Relaxed crystal structures

Ga (I4/mmm), relaxed in r2SCAN:
{"group": "I4/mmm", "cell": {"a": 2.836, "c": 4.438}, "sites": [["Ga", "2a", 0, 0, 0]]}

HgAl (P4/nmm), relaxed in r2SCAN:
{"group": "P4/nmm", "origin": 2, "cell": {"a": 3.063, "c": 8.404}, "sites": [["Al", "2c", 0.25, 0.25, 0.1071], ["Hg", "2c", 0.25, 0.25, 0.6472]]}

ZnAl (R-3m), relaxed in r2SCAN:
{"group": "R-3m", "cell": {"a": 2.814, "c": 53.311}, "sites": [["Al", "6c", 0, 0, 0.3117], ["Al", "6c", 0, 0, 0.4385], ["Zn", "6c", 0, 0, 0.0634], ["Zn", "6c", 0, 0, 0.1867]]}
